Relaxed structures from a DFT study of these cases:
- an O vacancy with added 2 F near the interface of amorphous Al2O3 on amorphous InGaZnO4
- an O vacancy near the interface of amorphous Al2O3 on amorphous InGaZnO4

They can include metastable forms and reference structures, such as a clean host or a free molecule. Learned potentials proposed many of the starting structures, and made any amorphous part.

A periodic cell (Al52F2Ga20In20O157Zn20), relaxed in r2SCAN:
271
Lattice="11 0 0 0 11 0 0 0 25.6374" pbc="T T T"
O 7.584 9.484 0.25
Ga 8.319 3.751 0.317
O 0.282 9.912 0.257
In 2.589 3.956 0.506
Zn 6.926 0.251 0.655
Zn 3.559 0.533 0.664
O 5.738 7.201 0.755
Ga 5.71 5.305 1.094
O 8.983 5.324 1.121
In 3.589 7.509 1.101
In 9.417 9.081 1.074
O 5.849 3.229 1.188
In 10.955 6.136 1.17
O 1.389 7.712 1.172
O 3.854 5.382 1.355
O 3.097 2.195 1.641
O 9.108 2.658 1.614
Zn 0.013 2.89 1.64
O 3.353 9.818 1.611
O 0.434 0.965 1.752
Zn 1.477 9.637 1.847
O 0.944 4.476 2.196
O 5.843 0.281 2.358
O 8.823 10.588 2.497
Ga 5.813 2.112 2.575
O 9.656 7.544 2.573
O 6.41 5.542 2.896
Zn 8.467 5.812 2.97
Ga 10.394 0.305 3.098
O 4.292 7.698 3.123
Ga 2.864 2.02 3.434
Zn 8.87 2.873 3.507
O 0.422 9.727 3.516
In 4.303 9.879 3.489
O 7.172 2.095 3.829
O 1.06 6.71 3.773
O 4.613 2.683 3.899
Zn 4.987 4.691 3.977
Ga 1.35 4.862 3.987
Ga 10.753 7.989 4.002
In 7.402 10.919 4.133
O 2.956 0.367 4.181
O 9.37 4.541 4.271
Zn 2.88 7.122 4.313
In 6.053 7.315 4.283
O 1.649 2.992 4.36
O 10.114 1.459 4.505
O 6.054 9.381 4.467
O 3.214 5.183 4.603
O 7.946 6.887 5.018
Zn 1.634 10.212 5.022
O 2.971 8.841 5.168
Ga 5.744 2.42 5.5
O 8.764 10.047 5.51
O 6.176 4.235 5.55
Zn 0.143 2.92 5.657
O 10.684 8.134 5.821
O 0.852 4.865 5.912
O 6.651 0.915 5.957
In 8.288 4.973 5.966
O 5.087 6.818 6.128
In 2.804 4.043 6.407
In 9.781 0.527 6.506
O 4.166 2.342 6.596
In 8.676 8.217 6.6
Zn 0.287 6.487 6.734
O 0.829 10.738 6.705
In 3.916 8.289 6.944
O 9.752 2.612 7.049
Zn 2.756 0.903 7.095
O 1.526 2.502 7.178
Zn 5.673 5.363 7.342
O 4.263 10.398 7.281
O 9.41 6.28 7.392
O 1.756 7.589 7.594
In 6.416 10.813 7.665
O 7.45 4.402 7.802
O 7.068 8.802 7.818
Ga 0.804 9.217 7.794
O 4.013 4.507 8.095
O 8.462 0.402 8.179
In 8.11 2.537 8.526
Ga 4.408 2.666 8.549
O 6.086 1.866 8.647
O 10.154 9.032 8.652
In 0.251 2.998 8.783
Zn 8.572 5.475 9.027
O 4.243 8.315 9.046
O 3.338 1.137 9.092
O 2.053 9.727 9.13
O 5.929 6.082 9.247
Ga 3.931 10.227 9.167
O 10.966 1.087 9.543
Zn 2.232 7.607 9.545
In 6.324 8.104 9.64
O 9.471 3.794 9.674
O 5.716 10.372 9.899
O 1.651 3.949 9.983
Zn 1.631 0.362 10.124
In 9.378 10.934 10.057
Ga 4.612 5.239 10.176
O 8.299 6.995 10.228
Ga 9.938 7.918 10.161
O 4.498 3.381 10.39
O 0.461 6.958 10.432
Zn 6.101 1.333 10.546
O 8.053 1.528 10.583
O 3.2 6.423 10.742
Ga 2.814 3.025 11.158
O 9.311 9.299 11.3
F 0.877 9.842 11.415
O 2.174 1.41 11.643
In 1.055 5.279 11.585
F 3.402 9.693 11.586
In 9.189 2.811 11.748
O 5.419 5.789 11.997
Zn 7.555 6.232 11.975
Ga 4.284 7.269 12.023
O 5.779 8.418 12.006
O 5.231 1.203 12.232
Zn 5.276 10.31 12.215
O 0.003 3.53 12.308
O 8.156 4.509 12.421
O 2.752 4.254 12.523
O 10.107 0.958 12.716
Ga 1.908 9.185 12.824
Ga 0.916 1.261 12.946
Ga 9.644 8.968 13.1
O 8.237 7.688 13.257
Zn 4.362 4.662 13.376
O 3.168 7.82 13.356
O 0.369 8.247 13.401
O 0.406 5.597 13.594
Ga 5.974 1.962 13.69
O 7.82 2.138 13.739
Ga 6.666 8.408 13.824
O 1.665 10.717 13.807
O 5.898 3.763 14.015
O 6.358 10.201 14.03
Al 0.079 3.936 14.114
Al 7.762 4.03 14.073
O 0.929 2.369 14.377
Al 0.518 6.962 14.622
O 9.508 9.931 14.64
In 9.376 1.07 14.786
O 9.428 3.735 14.865
O 7.442 5.568 15.026
O 4.096 5.711 15.144
Al 3.581 7.52 15.188
O 5.66 7.602 15.186
O 5.367 1.426 15.394
O 3.231 9.299 15.483
Al 1.891 10.457 15.521
O 1.962 6.768 15.557
Al 6.303 10.938 15.645
O 10.179 7.242 15.703
O 3.091 3.385 15.803
Al 5.782 5.719 15.782
O 0.706 4.254 15.976
Al 2.446 5.053 16.024
Al 1.431 2.483 16.112
Al 8.582 6.512 16.08
O 7.909 0.338 16.236
Al 9.824 8.993 16.159
O 2.258 0.93 16.344
O 8.124 8.277 16.318
Al 4.612 2.748 16.417
O 0.511 9.686 16.361
O 10.533 1.869 16.529
Al 9.769 3.552 16.694
O 5.701 4.148 16.753
O 5.615 9.777 16.751
Al 6.484 8.221 16.998
Al 3.968 9.351 17.104
O 8.033 2.841 17.248
O 8.922 5.145 17.181
O 4.01 7.601 17.229
O 6.67 6.395 17.336
Al 7.245 4.377 17.619
Al 7.91 1.185 17.789
O 2.511 5.269 17.794
O 4.293 1.965 17.947
O 2.807 10.192 17.985
O 1.557 2.598 18.052
Al 1.043 9.62 18.095
Al 2.659 1.048 18.213
Al 2.807 6.917 18.365
O 10.316 3.522 18.493
O 1.381 7.945 18.492
O 10.175 9.117 18.483
O 6.472 0.581 18.605
Al 10.876 1.798 18.658
Al 1.198 4.326 18.654
O 6.78 8.511 18.727
O 0.849 0.231 18.846
O 9.296 0.823 18.808
O 0.134 5.741 18.895
Al 9.461 5.059 19.206
Al 7.22 6.81 19.18
Al 10.724 7.444 19.234
O 7.468 4.787 19.327
O 8.967 6.854 19.289
Al 5.12 1.568 19.504
Al 6.336 10.046 19.672
Al 9.43 10.271 19.66
O 4.663 9.342 19.863
O 3.356 0.964 19.958
O 3.462 6.752 19.978
O 1.918 4.242 20.343
O 5.95 6.421 20.358
O 0.447 1.936 20.456
O 5.989 2.871 20.462
O 7.926 10.059 20.498
Al 0.944 0.205 20.735
Al 6.15 4.673 20.817
Al 4.881 7.82 20.848
O 5.653 0.427 20.883
O 9.754 4.738 20.94
O 2.053 9.77 20.865
Al 3.753 10.478 20.924
O 0.117 7.509 20.97
Al 2.947 5.503 21.091
O 10.404 10.381 21.087
Al 1.311 3.011 21.485
O 4.379 4.621 21.688
Al 6.606 1.701 21.829
Al 0.029 5.816 21.8
Al 1.672 8.176 21.793
O 6.207 8.598 21.841
O 3.559 8.171 22.085
O 1.777 6.263 22.168
Al 7.571 9.588 22.172
O 8.275 2.363 22.26
O 7.195 4.887 22.327
Al 8.882 4.213 22.408
O 0.991 0.47 22.543
O 2.693 2.469 22.529
O 0.405 3.965 22.632
O 3.89 10.929 22.745
Al 4.144 3.391 22.941
Al 10.596 10.234 22.884
O 7.014 0.117 23.045
O 9.07 9.086 23.02
O 5.626 2.441 23.14
O 9.777 5.962 23.091
Al 2.48 0.842 23.297
O 0.763 8.856 23.292
Al 6.592 5.778 23.747
Al 4.158 7.913 23.691
Al 5.362 10.808 23.748
O 5.024 6.433 23.765
Al 9.274 7.474 23.793
Al 8.691 1.706 23.875
O 10.001 0.533 24.203
O 9.32 3.548 24.226
Al 0.111 3.922 24.334
O 7.598 7.161 24.276
O 5.307 9.149 24.392
O 4.067 3.488 24.708
O 2.82 8.036 24.811
O 2.155 0.518 24.96
Al 5.724 2.661 25.03
Al 1.047 8.392 25.031
O 6.715 4.607 25.124
O 5.201 0.828 25.224
O 7.51 1.959 25.199
O 1.001 5.14 25.224
O 10.278 7.659 25.255
Al 6.551 8.221 25.252
O 0.602 2.57 25.353
Al 0.451 0.74 25.503

A periodic cell (Al52F2Ga20In20O157Zn20), relaxed in r2SCAN:
271
Lattice="11 0 0 0 11 0 0 0 25.6374" pbc="T T T"
O 7.582 9.479 0.228
O 0.287 9.916 0.242
Ga 8.304 3.758 0.314
In 2.577 3.953 0.494
Zn 6.944 0.252 0.664
Zn 3.558 0.54 0.681
O 5.714 7.187 0.664
Ga 5.7 5.301 1.082
O 8.972 5.335 1.096
In 3.583 7.511 1.082
O 1.395 7.717 1.134
In 9.421 9.084 1.062
O 5.855 3.23 1.174
In 10.955 6.142 1.172
O 3.845 5.387 1.317
O 3.096 2.208 1.634
O 9.097 2.666 1.601
Zn 0.001 2.893 1.641
O 3.364 9.8 1.58
O 0.422 0.971 1.741
Zn 1.486 9.641 1.837
O 0.942 4.474 2.182
O 5.837 0.283 2.337
O 9.667 7.538 2.549
O 8.823 10.59 2.474
Ga 5.819 2.113 2.569
O 6.406 5.55 2.87
Zn 8.461 5.81 2.96
Ga 10.396 0.295 3.095
O 4.311 7.691 3.094
Ga 2.864 2.024 3.431
Zn 8.879 2.866 3.508
O 0.429 9.721 3.498
In 4.309 9.871 3.471
O 1.083 6.712 3.721
O 7.183 2.082 3.811
O 4.617 2.675 3.889
Zn 5.005 4.686 3.983
Ga 1.359 4.863 3.975
Ga 10.766 7.976 3.983
O 2.935 0.347 4.115
In 7.413 10.918 4.134
O 9.37 4.545 4.251
Zn 2.901 7.115 4.299
In 6.055 7.317 4.295
O 1.642 2.992 4.351
O 6.064 9.382 4.441
O 10.118 1.455 4.492
O 3.225 5.177 4.581
O 7.951 6.888 5.007
Zn 1.648 10.195 5.02
O 2.996 8.835 5.146
Ga 5.731 2.409 5.506
O 6.188 4.22 5.537
O 8.786 10.046 5.496
Zn 0.147 2.935 5.669
O 10.693 8.12 5.789
O 6.64 0.899 5.942
O 0.865 4.885 5.892
In 8.301 4.978 5.96
O 5.08 6.816 6.125
In 2.807 4.046 6.403
In 9.799 0.522 6.502
O 4.149 2.323 6.579
In 8.7 8.22 6.606
Zn 0.313 6.505 6.741
O 0.859 10.736 6.707
O 9.756 2.596 7.038
In 3.913 8.29 6.954
Zn 2.721 0.911 7.141
O 1.515 2.517 7.178
O 4.242 10.402 7.277
Zn 5.68 5.369 7.351
O 9.432 6.279 7.379
O 1.778 7.621 7.595
In 6.414 10.81 7.666
O 7.46 4.413 7.79
O 7.071 8.797 7.807
Ga 0.833 9.244 7.834
O 4.028 4.493 8.064
O 8.468 0.395 8.166
In 8.114 2.538 8.506
Ga 4.416 2.664 8.534
O 6.098 1.863 8.617
O 10.159 9.016 8.614
In 0.283 2.958 8.831
Zn 8.597 5.473 9.018
O 3.339 1.151 9.112
O 4.25 8.343 9.059
O 5.936 6.087 9.244
O 2.06 9.724 9.198
Ga 3.937 10.263 9.165
O 0.005 1.027 9.55
O 9.478 3.774 9.645
Zn 2.255 7.629 9.579
In 6.327 8.112 9.644
O 5.727 10.392 9.881
O 1.694 3.924 9.984
In 9.361 10.944 10.048
Ga 9.97 7.904 10.133
Ga 4.666 5.222 10.223
O 8.322 7.001 10.209
Zn 1.593 0.244 10.313
O 4.543 3.359 10.37
O 0.486 6.944 10.402
Zn 6.098 1.346 10.539
O 8.055 1.536 10.578
O 3.234 6.406 10.718
Ga 2.854 2.986 11.142
O 9.411 9.301 11.279
In 1.178 5.326 11.595
F 1.03 9.778 11.625
O 2.169 1.414 11.7
In 9.191 2.844 11.731
F 3.473 9.706 11.864
O 5.453 5.777 11.992
Zn 7.568 6.242 11.957
Ga 4.308 7.262 12.026
O 5.82 8.407 11.999
O 5.272 1.217 12.245
O 10.946 3.697 12.257
Zn 5.312 10.32 12.3
O 8.104 4.5 12.411
O 2.826 4.235 12.482
O 10.107 1.067 12.737
Ga 0.93 1.269 13.035
Ga 9.744 8.935 13.064
O 8.281 7.684 13.232
Ga 2.077 9.211 13.213
Zn 4.351 4.713 13.425
O 3.155 7.553 13.364
O 0.424 8.26 13.528
Ga 5.966 1.992 13.716
O 0.615 5.608 13.662
O 7.808 2.169 13.799
Ga 6.71 8.391 13.826
Al 0.051 4 14.048
O 1.498 10.808 13.987
O 5.881 3.79 14.062
Al 7.754 4.051 14.079
O 6.335 10.168 14.073
O 0.977 2.527 14.336
O 9.439 9.925 14.565
Al 0.585 6.961 14.702
In 9.332 1.044 14.786
O 9.438 3.838 14.85
O 7.434 5.579 15.042
O 3.088 9.259 15.089
O 4.097 5.73 15.226
O 5.693 7.61 15.218
Al 3.596 7.559 15.256
O 5.33 1.426 15.396
O 1.973 6.795 15.724
O 10.173 7.211 15.701
Al 1.951 10.446 15.684
Al 6.211 10.913 15.681
O 3.079 3.417 15.813
Al 5.785 5.704 15.808
Al 9.803 8.978 16.033
Al 1.402 2.531 16.081
O 0.67 4.278 16.111
Al 2.446 5.065 16.061
Al 8.587 6.493 16.09
O 7.847 0.292 16.242
O 2.252 1.019 16.332
O 8.137 8.269 16.323
Al 4.589 2.753 16.412
O 0.427 9.69 16.384
O 10.522 1.881 16.464
Al 9.807 3.58 16.666
O 5.7 4.132 16.781
O 5.516 9.756 16.797
Al 6.48 8.224 16.946
O 8.039 2.805 17.229
O 8.899 5.134 17.208
O 3.962 7.666 17.282
O 6.65 6.402 17.353
Al 7.25 4.319 17.622
O 2.702 10.166 17.698
Al 7.893 1.152 17.782
O 2.528 5.226 17.837
Al 4.165 9.316 17.838
O 4.288 1.949 17.939
O 1.529 2.594 18.071
Al 0.952 9.592 18.091
Al 2.622 1.068 18.157
Al 2.73 6.889 18.324
O 10.297 3.514 18.498
O 6.475 0.536 18.649
Al 1.15 4.323 18.616
O 1.362 7.953 18.554
O 10.175 9.103 18.596
Al 10.877 1.802 18.66
O 6.736 8.503 18.72
O 0.857 0.218 18.844
O 9.312 0.83 18.775
O 0.106 5.753 18.881
Al 9.446 5.047 19.207
Al 7.193 6.789 19.152
O 7.442 4.746 19.332
O 8.93 6.834 19.327
Al 10.684 7.443 19.275
Al 5.111 1.519 19.477
O 4.539 9.354 19.628
Al 9.468 10.317 19.675
Al 6.37 9.976 19.793
O 3.325 0.897 19.896
O 3.449 6.753 19.941
O 1.87 4.259 20.333
O 5.937 6.397 20.352
O 0.438 1.929 20.462
O 5.984 2.805 20.46
O 7.978 10.184 20.52
Al 0.964 0.211 20.731
Al 4.834 7.773 20.738
Al 6.145 4.629 20.787
O 5.556 0.357 20.883
O 9.762 4.714 20.941
O 2.054 9.764 20.855
O 0.1 7.48 21.004
Al 3.747 10.477 20.951
Al 2.944 5.486 21.052
O 10.43 10.39 21.105
Al 1.301 3.018 21.473
O 6.189 8.784 21.463
O 4.371 4.581 21.631
Al 6.594 1.661 21.823
Al 0.052 5.787 21.812
Al 1.656 8.178 21.775
O 3.609 8.25 22.011
Al 7.581 9.617 22.144
O 1.824 6.288 22.157
O 8.263 2.344 22.254
O 7.184 4.861 22.301
Al 8.866 4.198 22.389
O 1 0.475 22.548
O 2.692 2.467 22.5
O 0.441 3.991 22.637
O 3.862 10.937 22.764
Al 4.143 3.381 22.916
Al 10.604 10.248 22.886
O 6.978 0.105 23.012
O 9.053 9.082 23
O 5.61 2.41 23.128
O 9.784 5.945 23.093
Al 2.47 0.867 23.313
O 0.76 8.859 23.281
O 5.024 6.438 23.612
Al 4.146 7.909 23.636
Al 6.58 5.762 23.712
Al 5.343 10.829 23.746
Al 9.279 7.467 23.769
Al 8.709 1.731 23.876
O 9.998 0.536 24.199
O 9.316 3.547 24.205
O 7.58 7.167 24.197
Al 0.102 3.944 24.332
O 5.362 9.123 24.257
O 4.062 3.487 24.685
O 2.831 8.046 24.768
O 2.154 0.543 24.974
Al 5.716 2.654 25.02
Al 1.048 8.395 25.016
O 6.7 4.609 25.097
O 5.198 0.818 25.228
O 7.505 1.957 25.182
O 0.998 5.158 25.216
O 10.268 7.667 25.236
Al 6.563 8.224 25.208
O 0.59 2.584 25.343
Al 0.448 0.75 25.508

A periodic cell (Al52F2Ga20In20O157Zn20), relaxed in r2SCAN:
271
Lattice="11 0 0 0 11 0 0 0 25.6374" pbc="T T T"
O 7.583 9.479 0.224
O 0.29 9.918 0.242
Ga 8.308 3.754 0.307
In 2.582 3.955 0.487
Zn 6.953 0.25 0.677
Zn 3.565 0.541 0.689
O 5.72 7.188 0.666
Ga 5.704 5.302 1.074
O 8.978 5.332 1.087
In 3.592 7.516 1.079
O 1.402 7.719 1.134
In 9.42 9.09 1.053
O 5.857 3.233 1.169
In 10.956 6.148 1.17
O 3.849 5.388 1.317
O 3.091 2.21 1.635
O 9.095 2.667 1.603
Zn 10.998 2.899 1.636
O 3.355 9.81 1.598
O 0.419 0.976 1.74
Zn 1.478 9.64 1.839
O 0.935 4.479 2.178
O 5.829 0.288 2.344
O 9.641 7.544 2.543
O 8.801 10.604 2.459
Ga 5.808 2.119 2.564
O 6.406 5.56 2.865
Zn 8.451 5.815 2.942
Ga 10.374 0.31 3.08
O 4.308 7.699 3.092
Ga 2.851 2.034 3.43
Zn 8.86 2.886 3.503
O 0.396 9.727 3.483
In 4.29 9.882 3.49
O 1.054 6.728 3.703
O 7.17 2.096 3.811
O 4.603 2.694 3.874
Zn 4.99 4.702 3.963
Ga 1.339 4.885 3.964
Ga 10.731 7.984 3.981
O 2.92 0.368 4.149
In 7.393 10.924 4.127
O 9.357 4.564 4.248
Zn 2.877 7.129 4.267
In 6.045 7.325 4.298
O 1.636 3.015 4.352
O 6.046 9.388 4.45
O 10.105 1.472 4.478
O 3.207 5.198 4.556
O 7.934 6.911 5.029
Zn 1.607 10.192 5
O 2.961 8.84 5.129
Ga 5.72 2.426 5.484
O 6.172 4.236 5.524
O 8.769 10.066 5.494
Zn 0.115 2.964 5.637
O 10.672 8.139 5.785
O 6.59 0.896 5.919
O 0.844 4.92 5.883
In 8.29 4.997 5.961
O 5.053 6.833 6.123
In 2.783 4.061 6.366
In 9.775 0.558 6.49
O 4.121 2.333 6.54
In 8.678 8.252 6.624
O 0.83 10.765 6.682
Zn 0.296 6.536 6.75
In 3.857 8.283 6.945
Zn 2.705 0.933 7.04
O 9.701 2.652 6.993
O 1.477 2.543 7.151
Zn 5.652 5.388 7.341
O 4.186 10.403 7.258
O 9.413 6.303 7.388
O 1.75 7.672 7.617
In 6.366 10.831 7.653
O 7.428 4.443 7.786
O 7.03 8.828 7.827
Ga 0.8 9.284 7.828
O 3.998 4.508 8.019
O 8.428 0.417 8.14
In 8.096 2.566 8.489
Ga 4.385 2.7 8.487
O 6.07 1.893 8.564
O 10.108 9.031 8.571
In 0.235 3.072 8.773
Zn 8.537 5.522 9.019
O 3.301 1.192 9.051
O 4.171 8.357 9.056
Ga 3.867 10.271 9.136
O 5.911 6.104 9.239
O 1.955 9.845 9.216
O 10.902 1.122 9.448
O 9.444 3.83 9.629
Zn 2.225 7.64 9.638
In 6.257 8.135 9.651
O 5.631 10.445 9.881
Zn 1.599 0.545 10.039
O 1.702 3.862 9.989
In 9.335 10.95 10.012
Ga 9.975 7.891 10.088
O 8.29 7.076 10.202
O 4.549 3.349 10.338
Ga 4.688 5.212 10.26
O 0.45 6.87 10.322
Zn 6.074 1.447 10.49
O 8.051 1.552 10.545
O 3.201 6.295 10.705
Ga 2.882 2.96 11.169
O 9.753 9.354 11.262
F 2.643 8.741 11.449
In 1.203 5.295 11.565
O 2.128 1.368 11.651
In 9.19 2.85 11.718
Zn 7.535 6.248 11.933
O 5.729 8.466 11.932
O 5.443 5.839 11.983
Ga 4.2 7.311 11.967
O 5.364 1.324 12.215
O 10.95 3.687 12.245
Zn 5.418 10.408 12.244
O 8.108 4.517 12.387
O 2.861 4.19 12.506
O 10.097 1.062 12.697
F 3.65 10.374 12.93
Ga 0.922 1.234 13.023
O 8.246 7.743 13.131
Ga 9.796 8.898 13.062
Zn 4.364 4.783 13.443
O 0.527 8.234 13.403
Ga 2.288 9.15 13.359
O 3.332 7.487 13.521
O 0.681 5.584 13.632
Ga 5.988 2.046 13.729
O 7.837 2.2 13.807
Ga 6.659 8.389 13.784
Al 0.088 3.988 14.037
O 1.313 10.698 13.95
O 5.909 3.846 14.073
Al 7.791 4.078 14.069
O 6.411 10.175 14.056
O 1.009 2.501 14.31
O 9.456 9.896 14.541
Al 0.65 6.96 14.639
In 9.331 1.018 14.764
O 9.471 3.879 14.835
O 7.47 5.596 15.037
O 5.725 7.6 15.235
O 2.955 9.184 15.229
O 4.123 5.687 15.314
O 5.364 1.428 15.392
Al 3.622 7.512 15.356
O 10.193 7.218 15.582
O 1.972 6.738 15.741
Al 1.823 10.434 15.657
Al 6.23 10.899 15.663
O 3.089 3.372 15.831
Al 5.823 5.663 15.821
Al 9.796 8.962 16.009
Al 1.405 2.497 16.073
O 0.688 4.242 16.099
Al 2.46 5.023 16.082
Al 8.645 6.472 16.068
O 7.867 0.267 16.241
O 2.224 0.967 16.325
O 10.523 1.866 16.416
Al 4.607 2.728 16.427
O 8.181 8.229 16.365
O 0.371 9.691 16.442
Al 9.829 3.565 16.651
O 5.737 4.088 16.796
O 5.524 9.74 16.781
Al 6.503 8.203 16.943
O 8.073 2.792 17.22
O 8.928 5.128 17.206
O 3.968 7.653 17.303
O 6.649 6.376 17.37
Al 7.281 4.3 17.632
Al 7.91 1.139 17.777
Al 4.17 9.315 17.838
O 2.702 10.161 17.785
O 4.285 1.905 17.938
O 2.538 5.197 17.857
O 1.53 2.563 18.075
Al 0.956 9.576 18.138
Al 2.619 1.033 18.168
Al 2.733 6.866 18.337
O 10.312 3.498 18.495
O 6.488 0.528 18.648
Al 1.163 4.298 18.634
O 1.365 7.925 18.561
Al 10.886 1.794 18.699
O 6.752 8.494 18.718
O 10.197 9.086 18.672
O 9.321 0.825 18.785
O 0.846 0.211 18.876
O 0.121 5.731 18.906
Al 7.207 6.778 19.148
Al 9.46 5.028 19.222
O 7.469 4.717 19.341
O 8.942 6.811 19.342
Al 10.692 7.424 19.302
Al 5.113 1.501 19.482
O 4.558 9.342 19.633
Al 9.479 10.318 19.7
Al 6.383 9.965 19.791
O 3.326 0.893 19.922
O 3.462 6.741 19.95
O 1.891 4.242 20.346
O 5.952 6.38 20.347
O 0.443 1.928 20.489
O 5.986 2.792 20.461
O 7.983 10.181 20.53
Al 4.85 7.762 20.738
Al 0.971 0.207 20.755
Al 6.158 4.616 20.784
O 5.568 0.342 20.886
O 2.052 9.752 20.864
O 9.779 4.693 20.956
O 0.107 7.462 21.029
Al 3.751 10.459 20.956
Al 2.959 5.475 21.061
O 10.428 10.407 21.136
Al 1.321 3.01 21.49
O 6.206 8.763 21.472
O 4.388 4.574 21.639
Al 6.6 1.647 21.82
Al 0.069 5.77 21.829
Al 1.664 8.166 21.785
O 3.622 8.251 22.009
O 1.844 6.28 22.169
Al 7.591 9.607 22.151
O 8.266 2.334 22.255
O 7.191 4.852 22.302
Al 8.868 4.183 22.392
O 2.708 2.457 22.513
O 1.014 0.467 22.569
O 0.469 3.992 22.65
O 3.874 10.925 22.772
Al 4.157 3.373 22.919
Al 10.611 10.244 22.905
O 6.992 0.099 23.02
O 9.061 9.075 23.012
O 5.62 2.395 23.132
O 9.796 5.929 23.109
Al 2.488 0.858 23.325
O 0.769 8.852 23.289
O 5.032 6.437 23.616
Al 4.155 7.91 23.635
Al 6.587 5.759 23.708
Al 9.29 7.457 23.771
Al 5.355 10.826 23.751
Al 8.708 1.718 23.875
O 10.002 0.533 24.21
O 9.322 3.536 24.203
O 7.589 7.16 24.198
Al 0.104 3.95 24.336
O 5.37 9.121 24.259
O 4.074 3.485 24.687
O 2.842 8.051 24.771
O 2.163 0.543 24.986
Al 5.723 2.646 25.021
Al 1.058 8.394 25.02
O 6.708 4.609 25.095
O 5.205 0.813 25.235
O 7.51 1.953 25.186
O 1.003 5.163 25.219
O 10.274 7.665 25.241
Al 6.57 8.219 25.204
O 0.597 2.589 25.345
Al 0.455 0.754 25.508
